Relaxed structures from a DFT study of N on O's site in amorphous In-Ga-Zn oxide (In:Ga:Zn = 2:3:1)

They can include metastable forms and reference structures, such as a clean host or a free molecule. Learned potentials proposed many of the starting structures, and made any amorphous part.

A periodic cell (Ga36In24NO101Zn12, charge +1), relaxed in r2SCAN:
174
Lattice="13.1329 0 0 0 13.1329 0 0 0 13.1329" pbc="T T T"
O 3.777 1.857 0.3
O 9.65 3.755 0.259
Ga 10.007 1.894 0.436
Ga 3.969 12.432 0.415
In 7.503 3.655 0.536
O 12.552 9.133 0.509
In 7.418 7.207 0.571
O 10.304 11.536 0.639
O 0.472 0.028 0.662
Ga 7.098 0.041 0.769
Ga 5.145 9.26 0.786
Ga 12.799 1.621 0.945
O 11.828 5.357 0.867
Zn 2.927 6.841 0.916
O 3.589 4.967 0.966
O 5.033 11.031 0.966
O 8.246 1.518 1.132
In 8.358 10.322 1.117
In 12.665 7.272 1.2
O 2.1 10.624 1.411
O 0.794 2.968 1.479
O 9.23 6.693 1.595
O 11.157 0.984 1.683
Ga 10.046 4.993 1.7
O 5.813 3.2 1.831
O 3.853 8.368 1.842
O 6.705 8.941 1.769
Ga 4.412 1.638 2.02
O 7.514 11.899 2.073
O 3.427 13.069 2.054
O 1.066 6.227 2.168
O 6.096 6.332 2.15
Ga 11.062 12.225 2.182
O 5.968 0.669 2.369
In 1.364 12.357 2.424
O 8.352 4.22 2.495
Zn 13.052 4.513 2.453
In 4.583 4.697 2.803
Ga 2.849 9.67 2.776
O 9.478 9.883 2.82
O 12.558 11.283 2.766
Zn 9.84 8.026 2.994
In 7.28 2.24 3.15
Zn 5.461 7.929 3.121
In 5.659 11.764 3.142
O 11.864 8.042 3.203
O 3.559 2.705 3.276
O 11.127 4.859 3.264
In 7.585 5.84 3.621
O 1.418 8.798 3.558
O 9.916 12.428 3.639
O 0.863 0.842 3.679
Ga 1.706 6.935 3.749
Ga 1.801 2.387 3.784
Ga 12.798 9.677 3.787
O 4.217 10.308 3.79
O 3.418 6.27 3.871
O 0.941 3.936 4.032
Ga 8.836 10.91 4.2
O 8.918 2.139 4.317
O 5.831 4.944 4.443
O 8.767 7.326 4.415
Zn 11.861 6.535 4.458
O 6.994 10.705 4.544
O 1.891 11.672 4.451
Ga 10.123 0.84 4.607
O 11.488 2.144 4.873
In 10.197 3.831 4.912
O 4.751 12.668 4.868
O 6.159 2.389 4.963
O 5.7 7.895 5
O 0.588 6.442 5.103
Ga 3.506 11.384 5.348
Ga 1.364 0.068 5.451
In 4.489 1.427 5.541
O 8.327 4.753 5.461
O 12.612 10.113 5.521
O 2.397 1.729 5.628
Ga 1.004 4.745 5.663
In 4.551 6.173 5.663
Ga 6.024 9.575 5.668
O 9.655 10.608 5.819
O 11.047 5.643 5.919
Ga 6.747 3.852 5.957
Zn 9.245 6.454 6.073
O 10.383 0.215 6.322
In 11.501 11.592 6.325
O 4.356 10.101 6.433
O 2.653 4.527 6.497
O 13.049 0.27 6.564
Ga 11.586 1.749 6.69
Zn 8.853 9.299 6.805
O 0.074 3.618 6.867
O 2.569 12.309 6.883
O 5.642 4.962 6.974
O 3.457 7.18 7.114
O 10.418 3.371 7.157
Zn 1.832 2.734 7.281
O 6.982 9.495 7.255
O 7.465 2.654 7.385
O 9.373 7.684 7.495
O 4.759 1.285 7.626
Ga 3.601 8.917 7.583
In 11.869 4.961 7.788
Zn 1.354 11.124 7.877
O 0.461 6.305 7.985
O 1.851 9.286 8.057
Ga 8.925 3.441 8.207
In 2.512 5.67 8.273
O 12.557 11.489 8.311
O 11.648 1.42 8.471
Ga 13.005 0.205 8.634
Ga 6.22 1.909 8.552
O 8.272 5.125 8.555
Ga 0.709 7.99 8.666
In 3.389 0.256 8.839
O 1.404 1.4 8.755
In 6.225 5.485 8.858
Ga 8.965 6.777 9.026
Ga 6.541 9.025 8.966
O 4.683 8.913 9.119
O 10.768 5.95 9.209
O 2.385 3.766 9.261
O 7.105 7.325 9.406
O 5.862 3.49 9.458
O 4.244 5.7 9.606
O 12.43 8.711 9.566
O 1.98 11.986 9.646
O 7.091 0.721 9.777
O 9.29 2.757 9.891
O 4.708 11.836 9.852
Ga 4.105 3.635 10.005
O 1.869 7.136 10.011
Zn 12.159 10.67 10.049
Ga 1.07 2.751 10.124
O 12.5 3.549 10.177
Ga 11.383 7.346 10.221
O 7.407 10.174 10.169
O 4.151 1.675 10.328
O 9.638 7.912 10.415
O 12.472 0.172 10.505
In 11.179 1.86 10.455
In 3.849 7.697 10.586
Ga 3.25 11.1 10.687
In 6.485 12.072 10.836
Ga 8.078 1.83 10.9
Ga 8.887 9.448 11.078
O 10.347 10.66 11.094
Ga 1.05 6.498 11.537
O 12.327 6.514 11.544
O 3.005 9.492 11.456
O 1.448 1.962 11.714
O 0.081 10.939 11.711
O 9.591 1.052 11.824
O 4.251 3.839 11.837
In 0.955 12.978 11.751
Ga 4.98 1.86 11.991
O 6.801 2.454 12.045
O 1.201 4.75 12.038
Zn 9.687 12.269 12.014
In 12.203 4.407 12.159
O 2.831 12.146 12.185
N 4.403 7.054 12.472
O 7.805 12.001 12.462
O 5.551 8.025 12.587
O 5.533 0.103 12.656
O 11.765 2.37 12.662
Ga 4.974 5.281 12.738
O 6.817 5.385 12.738
O 8.453 8.902 12.77
In 1.351 9.683 12.829
Zn 11.576 10.455 12.794
O 1.464 7.553 12.97
In 2.349 3.363 13.131

A periodic cell (Ga36In24NO101Zn12, charge +1), relaxed in HSE06:
174
Lattice="13.1329 0 0 0 13.1329 0 0 0 13.1329" pbc="T T T"
In 2.355 3.37 0.005
O 3.799 1.9 0.304
O 9.633 3.743 0.273
Ga 9.993 1.891 0.436
Ga 3.972 12.439 0.406
In 7.503 3.654 0.548
O 12.544 9.09 0.464
In 7.424 7.209 0.58
O 10.298 11.523 0.65
O 0.466 0.042 0.672
Ga 7.086 0.044 0.761
O 11.812 5.376 0.846
Ga 5.149 9.266 0.79
Ga 12.784 1.63 0.932
Zn 2.966 6.862 0.874
O 3.611 4.986 0.962
O 5.013 11.031 0.96
O 8.231 1.513 1.128
In 8.36 10.32 1.132
In 12.663 7.266 1.218
O 0.758 2.998 1.424
O 2.069 10.617 1.409
O 9.236 6.694 1.573
O 11.148 0.978 1.67
Ga 10.049 4.996 1.687
O 3.857 8.376 1.839
O 6.708 8.949 1.762
O 5.831 3.205 1.85
Ga 4.409 1.64 2.02
O 7.488 11.893 2.047
O 3.407 13.088 2.026
O 1.037 6.225 2.19
O 6.111 6.344 2.162
Ga 11.054 12.23 2.186
O 5.957 0.668 2.385
In 1.362 12.366 2.421
O 8.362 4.217 2.498
Zn 13.062 4.5 2.463
In 4.585 4.702 2.802
Ga 2.845 9.674 2.765
O 9.456 9.881 2.837
O 12.552 11.284 2.754
Zn 9.834 8.022 2.983
Zn 5.486 7.945 3.119
In 5.668 11.761 3.142
In 7.261 2.235 3.158
O 3.552 2.734 3.236
O 11.862 8.054 3.202
O 11.128 4.845 3.252
In 7.584 5.812 3.613
O 1.423 8.797 3.56
O 9.91 12.427 3.646
O 0.898 0.845 3.692
Ga 1.847 2.377 3.838
Ga 1.712 6.934 3.75
Ga 12.803 9.685 3.786
O 4.218 10.318 3.768
O 3.418 6.262 3.884
O 0.95 3.907 4.043
Ga 8.849 10.905 4.226
O 8.896 2.126 4.314
O 5.83 4.95 4.437
Zn 11.877 6.523 4.439
O 8.757 7.296 4.383
O 1.894 11.667 4.431
Ga 10.098 0.836 4.625
O 7.003 10.719 4.556
O 11.453 2.141 4.883
In 10.184 3.828 4.899
O 4.757 12.648 4.866
O 6.134 2.398 4.974
O 5.706 7.922 5.002
O 0.593 6.425 5.097
Ga 3.5 11.372 5.333
Ga 1.375 0.054 5.455
O 8.327 4.739 5.459
O 12.604 10.14 5.509
In 4.528 1.373 5.596
O 2.443 1.711 5.637
In 4.583 6.205 5.649
Ga 1.009 4.735 5.66
Ga 6.024 9.596 5.679
O 9.665 10.613 5.845
O 11.033 5.641 5.893
Ga 6.745 3.855 5.962
Zn 9.242 6.464 6.047
O 10.389 0.208 6.33
In 11.508 11.599 6.344
O 4.339 10.084 6.416
O 2.633 4.5 6.519
O 13.058 0.276 6.564
Ga 11.574 1.754 6.697
O 0.058 3.623 6.859
Zn 8.838 9.333 6.853
O 2.567 12.297 6.859
O 5.665 4.998 6.959
O 3.46 7.165 7.101
O 10.413 3.38 7.159
Zn 1.816 2.731 7.281
O 6.965 9.532 7.274
O 7.461 2.661 7.397
O 9.329 7.683 7.481
Ga 3.593 8.9 7.571
O 4.787 1.23 7.659
In 11.863 4.985 7.743
Zn 1.367 11.117 7.875
O 0.47 6.302 7.981
O 1.846 9.27 8.042
Ga 8.927 3.445 8.216
In 2.513 5.662 8.264
O 12.566 11.5 8.317
O 11.652 1.419 8.474
Ga 13.015 0.215 8.634
Ga 6.23 1.908 8.569
O 8.262 5.113 8.602
Ga 0.709 7.981 8.666
O 1.42 1.399 8.757
In 3.399 0.259 8.877
In 6.216 5.486 8.853
Ga 8.955 6.776 9.015
Ga 6.527 9.025 8.974
O 4.669 8.903 9.11
O 10.771 5.966 9.159
O 2.379 3.773 9.281
O 5.836 3.496 9.433
O 7.092 7.324 9.385
O 4.237 5.707 9.591
O 12.427 8.697 9.56
O 2.005 11.979 9.627
O 7.098 0.723 9.792
O 9.297 2.735 9.887
O 4.713 11.834 9.887
Ga 4.096 3.645 10.01
O 1.865 7.133 10.012
Zn 12.163 10.657 10.05
Ga 1.079 2.74 10.137
O 12.514 3.526 10.213
Ga 11.378 7.33 10.209
O 7.408 10.164 10.173
O 4.157 1.684 10.338
O 9.634 7.901 10.408
O 12.503 0.199 10.505
In 11.188 1.864 10.456
In 3.83 7.699 10.575
Ga 3.243 11.101 10.7
In 6.496 12.071 10.827
Ga 8.093 1.824 10.912
Ga 8.887 9.435 11.083
O 10.343 10.65 11.097
Ga 1.045 6.498 11.537
O 12.332 6.482 11.506
O 2.981 9.492 11.452
O 1.465 1.959 11.725
O 0.081 10.946 11.72
O 9.599 1.045 11.825
O 4.262 3.857 11.832
In 0.949 12.984 11.774
Ga 4.991 1.876 11.994
O 6.812 2.467 12.041
Zn 9.675 12.257 12.024
O 1.218 4.758 12.052
In 12.24 4.394 12.177
O 2.825 12.16 12.182
N 4.442 7.073 12.437
O 7.792 12.017 12.447
O 5.553 8.021 12.607
O 5.529 0.12 12.668
O 11.747 2.377 12.66
Ga 4.983 5.294 12.729
O 6.819 5.389 12.769
O 8.451 8.912 12.779
In 1.336 9.674 12.828
Zn 11.569 10.444 12.798
O 1.47 7.547 12.968

A periodic cell (Ga36In24NO101Zn12, net moment 1 μB), relaxed in r2SCAN:
174
Lattice="13.1329 0 0 0 13.1329 0 0 0 13.1329" pbc="T T T"
O 3.878 1.969 0.306
O 9.602 3.728 0.295
O 12.553 8.944 0.314
Ga 5.089 9.294 0.311
Ga 9.986 1.878 0.446
Ga 3.992 12.29 0.503
O 0.48 0.023 0.625
In 7.466 3.677 0.56
In 7.577 7.163 0.592
O 10.316 11.506 0.64
Ga 7.11 0.018 0.845
Ga 12.833 1.628 0.855
O 11.821 5.269 0.883
O 3.641 5.129 0.995
In 8.303 10.317 1.013
O 8.242 1.495 1.186
Zn 2.698 6.8 1.211
In 12.444 7.227 1.28
O 4.863 10.912 1.307
O 0.802 2.99 1.415
O 6.603 8.892 1.375
O 2.006 10.604 1.364
O 11.186 0.99 1.648
O 9.403 6.717 1.571
Ga 10.041 4.941 1.746
O 3.84 8.363 1.675
O 5.848 3.204 1.881
Ga 4.401 1.61 2.033
O 3.352 13.127 2.024
O 7.504 11.847 2.113
O 0.984 6.29 2.186
O 6.199 6.334 2.161
Ga 11.072 12.248 2.152
O 5.949 0.65 2.442
In 1.339 12.365 2.409
O 8.358 4.272 2.535
Zn 13.056 4.46 2.462
Ga 2.913 9.678 2.649
O 12.544 11.26 2.728
In 4.587 4.682 2.809
O 9.355 9.82 2.754
Zn 5.428 8.001 2.891
Zn 9.828 8.025 3.062
In 7.26 2.231 3.192
O 3.533 2.747 3.213
O 11.851 8.049 3.243
In 5.629 11.698 3.179
O 11.144 4.84 3.302
O 1.445 8.826 3.517
O 9.913 12.415 3.603
O 0.864 0.844 3.698
In 7.544 5.851 3.722
Ga 1.829 2.37 3.825
O 3.368 6.272 3.841
Ga 1.666 6.984 3.799
Ga 12.855 9.699 3.792
O 4.159 10.215 3.857
O 0.962 3.931 4.039
Ga 8.812 10.899 4.134
O 8.912 2.112 4.336
O 1.856 11.656 4.435
O 5.798 4.903 4.46
Zn 11.831 6.516 4.504
O 8.812 7.284 4.492
O 6.981 10.652 4.527
Ga 10.118 0.804 4.612
O 5.733 7.856 4.801
O 11.476 2.108 4.879
In 10.194 3.798 4.945
O 4.712 12.597 4.887
O 6.137 2.365 5.016
O 0.562 6.433 5.125
Ga 3.454 11.302 5.36
Ga 1.373 0.034 5.47
O 8.306 4.709 5.502
O 12.603 10.076 5.521
In 4.524 1.325 5.634
O 2.436 1.697 5.628
In 4.573 6.208 5.613
Ga 5.999 9.493 5.606
Ga 1.007 4.737 5.682
O 9.659 10.561 5.744
Ga 6.723 3.816 6.03
O 11.057 5.584 5.962
Zn 9.255 6.369 6.158
O 10.387 0.163 6.318
O 4.386 10.059 6.436
In 11.508 11.546 6.351
O 2.653 4.499 6.513
O 13.054 0.258 6.577
Ga 11.602 1.702 6.695
Zn 8.87 9.213 6.701
O 0.084 3.568 6.855
O 2.556 12.262 6.882
O 5.666 5.021 6.982
O 3.47 7.163 7.069
O 10.416 3.32 7.177
O 6.992 9.3 7.161
Zn 1.874 2.722 7.282
O 7.439 2.622 7.45
O 9.445 7.664 7.518
Ga 3.625 8.89 7.592
O 4.738 1.318 7.706
In 11.913 4.89 7.835
O 0.495 6.262 7.972
O 1.86 9.249 7.988
Zn 1.436 11.115 8.044
Ga 8.927 3.394 8.239
In 2.588 5.657 8.291
O 12.584 11.47 8.336
O 11.639 1.373 8.477
O 8.313 5.106 8.539
Ga 13.034 0.192 8.654
O 1.429 1.416 8.748
Ga 6.211 1.878 8.667
Ga 0.768 7.948 8.669
In 3.408 0.258 8.934
In 6.26 5.499 8.882
Ga 6.598 8.978 8.922
Ga 9.029 6.745 9.044
O 4.744 8.881 9.081
O 10.821 5.891 9.248
O 2.451 3.773 9.309
O 7.183 7.304 9.447
O 5.883 3.516 9.5
O 12.492 8.673 9.575
O 4.31 5.785 9.654
O 4.728 11.911 9.744
O 2.018 12.024 9.75
O 7.028 0.664 9.881
O 9.284 2.704 9.923
O 1.93 7.038 9.969
O 7.557 10.14 10.031
Ga 1.117 2.741 10.134
O 12.539 3.537 10.148
Ga 4.152 3.693 10.111
Zn 12.199 10.636 10.07
Ga 11.462 7.303 10.23
O 4.178 1.733 10.423
O 9.723 7.855 10.424
O 12.527 0.2 10.52
In 11.198 1.843 10.462
In 3.85 7.814 10.644
Ga 3.502 11.008 10.802
Ga 8.077 1.746 10.934
Ga 8.964 9.408 11.013
O 2.575 9.461 11.039
In 6.396 11.77 10.976
O 10.384 10.644 11.079
Ga 1.129 6.476 11.537
O 12.401 6.495 11.574
O 1.476 1.949 11.729
In 1.045 12.916 11.712
O 5.099 10.225 11.82
O 0.032 10.956 11.761
O 9.595 1.009 11.857
O 4.219 4.078 11.894
Ga 5.059 1.733 12.035
Zn 9.695 12.225 11.998
O 6.816 2.434 12.088
In 12.25 4.396 12.141
O 1.22 4.731 12.054
O 2.899 12.08 12.227
N 4.822 7.42 12.474
O 7.831 11.937 12.528
O 11.74 2.391 12.629
O 6.832 5.446 12.731
O 8.548 8.845 12.707
In 1.34 9.631 12.743
O 5.546 0.029 12.787
Ga 4.961 5.518 12.776
O 1.786 7.544 12.839
Zn 11.588 10.422 12.838
In 2.417 3.388 13.101

A periodic cell (Ga36In24NO101Zn12, net moment 1 μB), relaxed in HSE06:
174
Lattice="13.1329 0 0 0 13.1329 0 0 0 13.1329" pbc="T T T"
O 3.913 2.014 0.311
O 9.6 3.72 0.305
O 12.544 8.925 0.298
Ga 5.079 9.297 0.315
Ga 9.98 1.874 0.445
Ga 3.996 12.292 0.497
O 0.478 0.028 0.623
In 7.474 3.679 0.573
In 7.585 7.166 0.6
O 10.313 11.492 0.647
Ga 7.107 0.02 0.844
Ga 12.823 1.626 0.844
O 11.828 5.293 0.875
O 3.664 5.141 1.009
In 8.298 10.316 1.019
O 8.235 1.49 1.183
Zn 2.698 6.8 1.204
In 12.477 7.229 1.29
O 4.838 10.912 1.319
O 0.782 3.002 1.371
O 6.601 8.894 1.353
O 1.986 10.595 1.361
O 11.181 0.977 1.634
O 9.403 6.712 1.553
Ga 10.053 4.946 1.735
O 3.839 8.367 1.674
O 5.874 3.216 1.904
O 3.336 0.012 1.993
Ga 4.397 1.608 2.033
O 7.478 11.84 2.093
O 0.994 6.295 2.206
O 6.219 6.349 2.167
Ga 11.062 12.246 2.154
In 1.336 12.37 2.398
O 5.94 0.651 2.453
O 8.38 4.265 2.534
Zn 13.073 4.449 2.461
Ga 2.914 9.684 2.641
O 12.538 11.263 2.722
In 4.588 4.678 2.819
O 9.328 9.822 2.765
Zn 5.441 8.008 2.887
Zn 9.833 8.027 3.036
In 7.24 2.219 3.206
O 3.531 2.762 3.184
O 11.858 8.052 3.231
In 5.63 11.695 3.178
O 11.151 4.82 3.29
O 1.453 8.826 3.522
O 9.905 12.414 3.609
O 0.891 0.844 3.698
In 7.558 5.821 3.699
Ga 1.682 6.989 3.814
Ga 12.866 9.709 3.788
O 4.16 10.221 3.848
Ga 1.863 2.358 3.855
O 3.377 6.271 3.864
O 0.977 3.908 4.041
Ga 8.821 10.894 4.157
O 8.884 2.097 4.341
O 8.813 7.253 4.443
O 1.854 11.651 4.402
O 5.804 4.921 4.452
Zn 11.847 6.495 4.474
O 6.986 10.679 4.541
Ga 10.092 0.798 4.629
O 5.739 7.895 4.806
O 11.44 2.104 4.883
In 10.179 3.793 4.933
O 4.71 12.585 4.882
O 6.104 2.378 5.028
O 0.568 6.412 5.118
Ga 3.443 11.294 5.343
Ga 1.377 0.019 5.462
O 8.307 4.699 5.496
O 12.593 10.1 5.506
O 2.467 1.678 5.629
In 4.618 6.251 5.603
Ga 5.996 9.525 5.616
In 4.547 1.281 5.681
Ga 1.016 4.721 5.676
O 9.666 10.571 5.767
O 11.043 5.584 5.932
Ga 6.723 3.821 6.03
Zn 9.255 6.391 6.119
O 10.394 0.157 6.325
O 4.365 10.045 6.425
In 11.518 11.554 6.362
O 2.63 4.467 6.542
O 13.059 0.269 6.57
Ga 11.594 1.708 6.696
O 0.064 3.572 6.842
Zn 8.854 9.26 6.758
O 2.539 12.241 6.842
O 5.691 5.054 6.965
O 3.475 7.149 7.059
O 10.41 3.329 7.173
O 6.975 9.354 7.182
Zn 1.852 2.707 7.275
O 7.434 2.632 7.458
O 9.398 7.663 7.501
Ga 3.618 8.876 7.585
O 4.752 1.276 7.737
In 11.904 4.919 7.78
O 0.502 6.262 7.969
O 1.861 9.239 7.996
Zn 1.453 11.115 8.04
Ga 8.931 3.397 8.244
In 2.583 5.648 8.284
O 12.595 11.482 8.336
O 11.648 1.38 8.476
Ga 13.04 0.203 8.649
O 8.301 5.09 8.586
Ga 6.219 1.882 8.677
Ga 0.766 7.941 8.671
O 1.444 1.415 8.753
In 6.25 5.495 8.874
Ga 6.582 8.977 8.93
In 3.425 0.277 9.003
Ga 9.015 6.74 9.029
O 4.729 8.877 9.079
O 10.821 5.904 9.192
O 2.442 3.785 9.337
O 7.167 7.301 9.421
O 5.853 3.522 9.48
O 4.303 5.794 9.633
O 12.483 8.657 9.566
O 2.042 12.022 9.745
O 4.737 11.917 9.775
O 7.032 0.677 9.892
O 9.296 2.684 9.915
O 1.925 7.036 9.974
O 7.551 10.122 10.046
Ga 1.121 2.733 10.144
Ga 4.142 3.71 10.122
Zn 12.198 10.623 10.063
O 12.549 3.515 10.188
Ga 11.453 7.284 10.214
O 4.184 1.748 10.446
O 9.715 7.84 10.413
O 12.55 0.22 10.514
In 11.209 1.847 10.461
In 3.837 7.805 10.63
Ga 3.506 11.005 10.821
Ga 8.091 1.746 10.94
Ga 8.966 9.391 11.019
In 6.402 11.754 10.984
O 2.589 9.456 11.073
O 10.379 10.633 11.077
Ga 1.12 6.47 11.535
O 12.399 6.458 11.532
O 1.494 1.938 11.732
In 1.041 12.91 11.72
O 5.099 10.244 11.84
O 0.032 10.951 11.757
O 9.602 1.004 11.856
O 4.209 4.114 11.893
Ga 5.081 1.741 12.043
Zn 9.687 12.216 12.007
O 6.831 2.45 12.088
O 1.229 4.737 12.078
In 12.277 4.383 12.163
O 2.899 12.096 12.225
N 4.811 7.425 12.455
O 7.823 11.939 12.523
O 11.73 2.393 12.63
O 8.555 8.849 12.717
In 1.325 9.622 12.746
O 5.548 0.041 12.801
Ga 4.969 5.527 12.79
O 6.835 5.451 12.761
Zn 11.58 10.407 12.831
O 1.747 7.537 12.851
In 2.422 3.382 13.093

A periodic cell (Ga36In24NO101Zn12, charge -1), relaxed in r2SCAN:
174
Lattice="13.1329 0 0 0 13.1329 0 0 0 13.1329" pbc="T T T"
In 2.418 3.428 0.004
O 3.833 1.947 0.329
O 9.595 3.716 0.274
Ga 5.052 9.229 0.315
Ga 9.981 1.871 0.442
In 7.498 7.154 0.528
O 12.492 9.067 0.459
Ga 3.986 12.275 0.528
O 0.484 0.028 0.643
In 7.459 3.655 0.552
O 10.28 11.534 0.636
Ga 7.095 0.009 0.847
O 11.777 5.336 0.82
Zn 3.035 6.945 0.834
Ga 12.827 1.633 0.854
O 3.623 5.082 0.978
In 8.273 10.298 1.01
O 8.24 1.479 1.181
In 12.651 7.227 1.189
O 4.89 10.903 1.295
O 0.772 3.009 1.407
O 6.599 8.879 1.374
O 2.017 10.627 1.412
O 11.183 0.99 1.648
O 9.26 6.667 1.607
Ga 10.044 4.951 1.698
O 3.851 8.414 1.802
O 5.833 3.19 1.876
Ga 4.403 1.614 2.045
O 6.167 6.317 2.145
O 7.503 11.84 2.118
Ga 11.068 12.243 2.143
O 3.368 13.111 2.063
O 0.963 6.168 2.221
O 5.955 0.648 2.447
In 1.335 12.377 2.441
O 8.359 4.212 2.526
Zn 13.053 4.457 2.485
Ga 2.885 9.692 2.727
O 9.357 9.812 2.735
In 4.592 4.707 2.794
O 12.539 11.278 2.758
Zn 5.455 7.995 2.915
Zn 9.856 8.007 2.997
In 7.271 2.236 3.185
O 11.859 8.026 3.205
In 5.612 11.708 3.179
O 3.559 2.729 3.266
O 11.143 4.806 3.254
O 1.422 8.792 3.505
O 9.908 12.41 3.594
O 0.873 0.853 3.724
In 7.586 5.846 3.651
Ga 1.708 6.932 3.72
Ga 12.821 9.658 3.763
Ga 1.848 2.37 3.865
O 3.399 6.227 3.874
O 4.148 10.26 3.905
O 0.957 3.906 4.075
Ga 8.801 10.892 4.107
O 8.916 2.099 4.344
O 5.843 4.912 4.445
O 8.809 7.307 4.449
Zn 11.906 6.51 4.455
O 6.973 10.66 4.522
O 1.859 11.672 4.479
Ga 10.116 0.79 4.608
O 5.719 7.877 4.823
O 11.481 2.09 4.883
In 10.213 3.791 4.912
O 4.725 12.625 4.912
O 6.161 2.37 5.013
O 0.624 6.446 5.119
Ga 3.466 11.339 5.399
Ga 1.373 0.05 5.499
O 8.346 4.718 5.474
O 12.59 10.057 5.499
In 4.527 1.366 5.626
In 4.597 6.198 5.622
Ga 5.984 9.516 5.608
O 2.436 1.706 5.669
Ga 1.062 4.758 5.687
O 9.65 10.562 5.721
O 11.096 5.587 5.908
Ga 6.756 3.837 5.996
Zn 9.298 6.388 6.086
O 10.382 0.146 6.316
In 11.508 11.53 6.331
O 2.699 4.513 6.533
O 4.392 10.088 6.475
O 13.044 0.263 6.59
Ga 11.576 1.688 6.7
Zn 8.856 9.207 6.663
O 0.125 3.604 6.87
O 2.556 12.281 6.926
O 5.701 5.017 6.977
O 3.513 7.167 7.096
O 10.435 3.331 7.163
O 6.991 9.323 7.158
Zn 1.889 2.744 7.322
O 7.465 2.621 7.425
O 9.45 7.66 7.472
Ga 3.64 8.895 7.611
O 4.747 1.304 7.702
In 11.933 4.92 7.793
O 0.527 6.284 8.015
O 1.881 9.265 8.017
Zn 1.43 11.122 8.067
Ga 8.945 3.393 8.228
In 2.615 5.67 8.318
O 12.578 11.474 8.332
O 11.616 1.369 8.482
Ga 6.239 1.859 8.631
O 8.321 5.093 8.554
Ga 13.022 0.2 8.656
Ga 0.807 7.964 8.717
O 1.421 1.41 8.769
In 3.407 0.244 8.939
In 6.271 5.474 8.888
Ga 6.599 8.982 8.914
Ga 9.027 6.75 9
O 4.749 8.887 9.103
O 10.825 5.909 9.194
O 2.451 3.76 9.3
O 7.189 7.303 9.406
O 5.897 3.479 9.486
O 12.503 8.693 9.576
O 4.33 5.734 9.665
O 4.696 11.885 9.765
O 2.008 12.011 9.78
O 7.036 0.643 9.854
O 9.277 2.695 9.913
O 1.987 7.069 10.012
O 7.543 10.143 10.03
Ga 4.162 3.665 10.095
Zn 12.194 10.652 10.069
Ga 1.119 2.745 10.154
O 12.537 3.533 10.16
Ga 11.46 7.312 10.189
O 4.156 1.711 10.426
O 9.722 7.871 10.377
O 12.523 0.209 10.522
In 11.191 1.85 10.471
In 3.944 7.838 10.717
Ga 3.464 10.986 10.84
Ga 8.059 1.737 10.919
Ga 8.95 9.404 11.002
In 6.36 11.754 10.994
O 2.548 9.433 11.147
O 10.361 10.653 11.065
Ga 1.13 6.503 11.535
O 12.402 6.5 11.518
In 1.04 12.935 11.723
O 9.583 1.009 11.849
O 1.467 1.965 11.755
O 5.075 10.191 11.822
O -0.001 10.982 11.763
O 4.266 4.006 11.889
O 1.24 4.748 12.021
Zn 9.659 12.23 11.993
Ga 5.021 1.756 12.053
O 6.806 2.404 12.087
In 12.262 4.403 12.141
O 2.878 12.077 12.259
O 7.804 11.925 12.527
O 11.735 2.388 12.625
N 4.661 7.369 12.588
O 6.85 5.398 12.696
Ga 4.979 5.511 12.707
O 8.543 8.835 12.691
O 5.525 0.034 12.793
In 1.277 9.684 12.808
Zn 11.527 10.437 12.809
O 1.466 7.534 13.01
